Relaxed structures from a DFT study of CCCHO adsorbed on Rh(211)

They can include metastable forms and reference structures, such as a clean host or a free molecule. Learned potentials proposed many of the starting structures, and made any amorphous part.

A slab (C3HORh72), relaxed in rev-vdW-DF2 with the first 36 atoms held:
77
Lattice="10.4379 0 0 -2.0876 10.227 0 0 0 25" pbc="T T F"
Rh 9.394 0.852 6
Rh 7.307 2.557 6
Rh 5.219 4.261 6
Rh 3.131 5.966 6
Rh 1.044 7.67 6
Rh -1.044 9.375 6
Rh 3.479 0 6.778
Rh 1.392 1.704 6.778
Rh -0.696 3.409 6.778
Rh 7.654 5.114 6.778
Rh 5.567 6.818 6.778
Rh 3.479 8.523 6.778
Rh 5.915 0.852 7.556
Rh 3.827 2.557 7.556
Rh 1.74 4.261 7.556
Rh -0.348 5.966 7.556
Rh 8.002 7.67 7.556
Rh 5.915 9.375 7.556
Rh 0 0 8.334
Rh 8.35 1.704 8.334
Rh 6.263 3.409 8.334
Rh 4.175 5.114 8.334
Rh 2.088 6.818 8.334
Rh 0 8.523 8.334
Rh 2.436 0.852 9.112
Rh 0.348 2.557 9.112
Rh 8.698 4.261 9.112
Rh 6.611 5.966 9.112
Rh 4.523 7.67 9.112
Rh 2.436 9.375 9.112
Rh 6.959 0 9.89
Rh 4.871 1.704 9.89
Rh 2.783 3.409 9.89
Rh 0.696 5.114 9.89
Rh -1.392 6.818 9.89
Rh 6.959 8.523 9.89
Rh 5.209 4.252 10.635
Rh 3.118 5.953 10.641
Rh 1.035 7.661 10.65
Rh -1.048 9.366 10.646
Rh 9.386 0.838 10.652
Rh 7.3 2.544 10.655
Rh 1.371 1.678 11.403
Rh 9.716 3.392 11.425
Rh 7.642 5.094 11.412
Rh 5.545 6.789 11.405
Rh 3.459 8.497 11.394
Rh 1.374 10.201 11.401
Rh 5.914 0.846 12.178
Rh 3.815 2.541 12.151
Rh 1.734 4.255 12.175
Rh -0.351 5.955 12.183
Rh 7.997 7.656 12.175
Rh 5.915 9.369 12.177
Rh 8.349 1.678 13.012
Rh 6.298 3.402 13.031
Rh 4.163 5.128 13.049
Rh 2.087 6.814 13.027
Rh 0.003 8.52 13.036
Rh -2.083 10.217 13.039
Rh 2.422 0.836 13.704
Rh 0.345 2.53 13.691
Rh 4.514 7.68 13.703
Rh 2.42 9.346 13.687
Rh 8.75 4.25 13.799
Rh 6.594 5.971 13.802
Rh 0.707 5.078 14.417
Rh -1.392 6.818 14.415
Rh 6.925 8.495 14.416
Rh 4.818 10.184 14.415
Rh 4.842 1.682 14.451
Rh 2.768 3.388 14.457
C 4.737 3.827 14.609
C 6.021 4.302 14.936
O 8.17 3.849 15.814
C 6.923 3.91 15.985
H 6.53 3.681 16.993

A slab (C3HORh72), relaxed in rev-vdW-DF2 with the first 36 atoms held:
77
Lattice="10.4379 0 0 -2.0876 10.227 0 0 0 25" pbc="T T F"
Rh 9.394 0.852 6
Rh 7.307 2.557 6
Rh 5.219 4.261 6
Rh 3.131 5.966 6
Rh 1.044 7.67 6
Rh -1.044 9.375 6
Rh 3.479 0 6.778
Rh 1.392 1.704 6.778
Rh -0.696 3.409 6.778
Rh 7.654 5.114 6.778
Rh 5.567 6.818 6.778
Rh 3.479 8.523 6.778
Rh 5.915 0.852 7.556
Rh 3.827 2.557 7.556
Rh 1.74 4.261 7.556
Rh -0.348 5.966 7.556
Rh 8.002 7.67 7.556
Rh 5.915 9.375 7.556
Rh 0 0 8.334
Rh 8.35 1.704 8.334
Rh 6.263 3.409 8.334
Rh 4.175 5.114 8.334
Rh 2.088 6.818 8.334
Rh 0 8.523 8.334
Rh 2.436 0.852 9.112
Rh 0.348 2.557 9.112
Rh 8.698 4.261 9.112
Rh 6.611 5.966 9.112
Rh 4.523 7.67 9.112
Rh 2.436 9.375 9.112
Rh 6.959 0 9.89
Rh 4.871 1.704 9.89
Rh 2.783 3.409 9.89
Rh 0.696 5.114 9.89
Rh -1.392 6.818 9.89
Rh 6.959 8.523 9.89
Rh 7.303 2.552 10.644
Rh 3.129 5.941 10.628
Rh 1.036 7.661 10.634
Rh -1.067 9.368 10.628
Rh 9.377 0.841 10.655
Rh 5.212 4.242 10.655
Rh 1.369 1.682 11.398
Rh 9.725 3.389 11.401
Rh 7.638 5.093 11.401
Rh 5.549 6.791 11.398
Rh 3.459 8.501 11.412
Rh 1.375 10.203 11.412
Rh 5.912 0.848 12.176
Rh 3.829 2.553 12.182
Rh 1.738 4.268 12.182
Rh -0.356 5.956 12.17
Rh 8.009 7.671 12.182
Rh 5.911 9.375 12.182
Rh 8.348 1.706 13.044
Rh 6.265 3.407 13.044
Rh 4.172 5.108 13.02
Rh 2.119 6.791 13.026
Rh -0.033 8.548 13.026
Rh 8.345 10.223 13.02
Rh 2.411 0.892 13.711
Rh 0.336 2.54 13.696
Rh 8.687 4.248 13.698
Rh 6.597 5.951 13.696
Rh 4.567 7.654 13.711
Rh 2.399 9.33 13.861
Rh 4.828 1.651 14.412
Rh 2.738 3.385 14.419
Rh 6.944 8.474 14.419
Rh 4.828 10.174 14.412
Rh 0.668 5.108 14.483
Rh 9.045 6.789 14.482
C 1.19 7.849 14.463
C 0.497 7.001 15.374
C 0.58 7.123 16.855
H -0.018 6.384 17.436
O 1.255 7.975 17.408

A slab (C3HORh72), relaxed in rev-vdW-DF2 with the first 36 atoms held:
77
Lattice="10.4379 0 0 -2.0876 10.227 0 0 0 25" pbc="T T F"
Rh 9.394 0.852 6
Rh 7.307 2.557 6
Rh 5.219 4.261 6
Rh 3.131 5.966 6
Rh 1.044 7.67 6
Rh -1.044 9.375 6
Rh 3.479 0 6.778
Rh 1.392 1.704 6.778
Rh -0.696 3.409 6.778
Rh 7.654 5.114 6.778
Rh 5.567 6.818 6.778
Rh 3.479 8.523 6.778
Rh 5.915 0.852 7.556
Rh 3.827 2.557 7.556
Rh 1.74 4.261 7.556
Rh -0.348 5.966 7.556
Rh 8.002 7.67 7.556
Rh 5.915 9.375 7.556
Rh 0 0 8.334
Rh 8.35 1.704 8.334
Rh 6.263 3.409 8.334
Rh 4.175 5.114 8.334
Rh 2.088 6.818 8.334
Rh 0 8.523 8.334
Rh 2.436 0.852 9.112
Rh 0.348 2.557 9.112
Rh 8.698 4.261 9.112
Rh 6.611 5.966 9.112
Rh 4.523 7.67 9.112
Rh 2.436 9.375 9.112
Rh 6.959 0 9.89
Rh 4.871 1.704 9.89
Rh 2.783 3.409 9.89
Rh 0.696 5.114 9.89
Rh -1.392 6.818 9.89
Rh 6.959 8.523 9.89
Rh 7.306 2.552 10.64
Rh 3.13 5.939 10.624
Rh 1.035 7.658 10.637
Rh -1.068 9.362 10.638
Rh 9.377 0.84 10.652
Rh 5.213 4.242 10.652
Rh 1.368 1.68 11.398
Rh 9.726 3.392 11.404
Rh 7.641 5.092 11.401
Rh 5.553 6.791 11.396
Rh 3.46 8.503 11.403
Rh 1.375 10.203 11.411
Rh 5.91 0.849 12.175
Rh 3.83 2.555 12.178
Rh 1.735 4.271 12.179
Rh -0.364 5.956 12.188
Rh 8.02 7.657 12.214
Rh 5.915 9.376 12.179
Rh 8.352 1.702 13.04
Rh 6.266 3.406 13.04
Rh 4.166 5.107 13.017
Rh 2.127 6.795 13.018
Rh -0.014 8.544 13.036
Rh -2.084 10.215 13.019
Rh 2.414 0.893 13.711
Rh 0.337 2.542 13.694
Rh 8.687 4.224 13.695
Rh 6.589 5.953 13.684
Rh 4.557 7.658 13.703
Rh 2.421 9.354 13.85
Rh 4.83 1.665 14.412
Rh 2.74 3.386 14.417
Rh 6.904 8.495 14.418
Rh 4.838 10.188 14.411
Rh 0.705 5.107 14.484
Rh 8.954 6.818 14.539
C 1.26 7.867 14.479
C 0.535 6.983 15.311
C -0.388 7.307 16.386
O -1.295 6.466 16.715
H -0.336 8.3 16.873

A slab (C3HORh72), relaxed in rev-vdW-DF2 with the first 36 atoms held:
77
Lattice="10.4379 0 0 -2.0876 10.227 0 0 0 25" pbc="T T F"
Rh 9.394 0.852 6
Rh 7.307 2.557 6
Rh 5.219 4.261 6
Rh 3.131 5.966 6
Rh 1.044 7.67 6
Rh -1.044 9.375 6
Rh 3.479 0 6.778
Rh 1.392 1.704 6.778
Rh -0.696 3.409 6.778
Rh 7.654 5.114 6.778
Rh 5.567 6.818 6.778
Rh 3.479 8.523 6.778
Rh 5.915 0.852 7.556
Rh 3.827 2.557 7.556
Rh 1.74 4.261 7.556
Rh -0.348 5.966 7.556
Rh 8.002 7.67 7.556
Rh 5.915 9.375 7.556
Rh 0 0 8.334
Rh 8.35 1.704 8.334
Rh 6.263 3.409 8.334
Rh 4.175 5.114 8.334
Rh 2.088 6.818 8.334
Rh 0 8.523 8.334
Rh 2.436 0.852 9.112
Rh 0.348 2.557 9.112
Rh 8.698 4.261 9.112
Rh 6.611 5.966 9.112
Rh 4.523 7.67 9.112
Rh 2.436 9.375 9.112
Rh 6.959 0 9.89
Rh 4.871 1.704 9.89
Rh 2.783 3.409 9.89
Rh 0.696 5.114 9.89
Rh -1.392 6.818 9.89
Rh 6.959 8.523 9.89
Rh 9.372 0.843 10.641
Rh 7.301 2.556 10.636
Rh -1.061 9.362 10.633
Rh 5.203 4.248 10.655
Rh 3.12 5.956 10.66
Rh 1.038 7.655 10.652
Rh 1.376 1.678 11.391
Rh 9.725 3.382 11.39
Rh 7.632 5.087 11.403
Rh 5.546 6.795 11.401
Rh 3.461 8.498 11.423
Rh 1.385 10.205 11.403
Rh 5.917 0.85 12.174
Rh 3.825 2.557 12.175
Rh 1.742 4.275 12.182
Rh -0.352 5.934 12.167
Rh 7.987 7.665 12.171
Rh 5.927 9.364 12.206
Rh 10.428 0.025 12.976
Rh 8.335 1.691 13.024
Rh 6.25 3.41 13.029
Rh 4.157 5.132 13.04
Rh -0.049 8.572 13.01
Rh 2.075 6.805 13.179
Rh 2.426 0.9 13.71
Rh 0.337 2.539 13.685
Rh 8.675 4.187 13.692
Rh 6.582 5.953 13.702
Rh 4.605 7.671 13.729
Rh 2.449 9.372 13.841
Rh 4.847 1.677 14.415
Rh 2.749 3.382 14.418
Rh 0.625 4.988 14.44
Rh 8.998 6.662 14.387
Rh 4.848 10.199 14.425
Rh 7.05 8.566 14.504
C 1.215 8.003 14.559
C -0.088 8.016 15.107
C -0.749 8.921 16.013
O 8.428 9.09 16.031
H -0.163 9.466 16.776

A slab (C3HORh72), relaxed in rev-vdW-DF2 with the first 36 atoms held:
77
Lattice="10.4379 0 0 -2.0876 10.227 0 0 0 25" pbc="T T F"
Rh 9.394 0.852 6
Rh 7.307 2.557 6
Rh 5.219 4.261 6
Rh 3.131 5.966 6
Rh 1.044 7.67 6
Rh -1.044 9.375 6
Rh 3.479 0 6.778
Rh 1.392 1.704 6.778
Rh -0.696 3.409 6.778
Rh 7.654 5.114 6.778
Rh 5.567 6.818 6.778
Rh 3.479 8.523 6.778
Rh 5.915 0.852 7.556
Rh 3.827 2.557 7.556
Rh 1.74 4.261 7.556
Rh -0.348 5.966 7.556
Rh 8.002 7.67 7.556
Rh 5.915 9.375 7.556
Rh 0 0 8.334
Rh 8.35 1.704 8.334
Rh 6.263 3.409 8.334
Rh 4.175 5.114 8.334
Rh 2.088 6.818 8.334
Rh 0 8.523 8.334
Rh 2.436 0.852 9.112
Rh 0.348 2.557 9.112
Rh 8.698 4.261 9.112
Rh 6.611 5.966 9.112
Rh 4.523 7.67 9.112
Rh 2.436 9.375 9.112
Rh 6.959 0 9.89
Rh 4.871 1.704 9.89
Rh 2.783 3.409 9.89
Rh 0.696 5.114 9.89
Rh -1.392 6.818 9.89
Rh 6.959 8.523 9.89
Rh 7.303 2.553 10.644
Rh 3.128 5.942 10.63
Rh 1.036 7.66 10.635
Rh -1.067 9.367 10.629
Rh 9.377 0.842 10.654
Rh 5.212 4.242 10.655
Rh 1.369 1.681 11.396
Rh 9.725 3.389 11.401
Rh 7.639 5.093 11.401
Rh 5.549 6.791 11.397
Rh 3.459 8.501 11.411
Rh 1.375 10.203 11.41
Rh 5.909 0.847 12.177
Rh 3.828 2.554 12.181
Rh 1.737 4.268 12.183
Rh -0.354 5.955 12.173
Rh 8.009 7.67 12.183
Rh 5.91 9.375 12.18
Rh 8.346 1.705 13.042
Rh 6.264 3.407 13.043
Rh 4.17 5.109 13.021
Rh 2.117 6.794 13.029
Rh -0.031 8.55 13.022
Rh 8.344 10.221 13.02
Rh 2.411 0.892 13.709
Rh 0.336 2.534 13.694
Rh 8.685 4.245 13.697
Rh 6.599 5.953 13.696
Rh 4.566 7.655 13.71
Rh 2.403 9.337 13.856
Rh 4.829 1.655 14.412
Rh 2.74 3.383 14.419
Rh 6.942 8.477 14.419
Rh 4.83 10.177 14.412
Rh 0.666 5.102 14.48
Rh 9.038 6.794 14.479
C 1.195 7.862 14.474
C 0.506 6.992 15.356
C 0.466 7.093 16.835
H 0.635 8.122 17.239
O 0.258 6.143 17.57
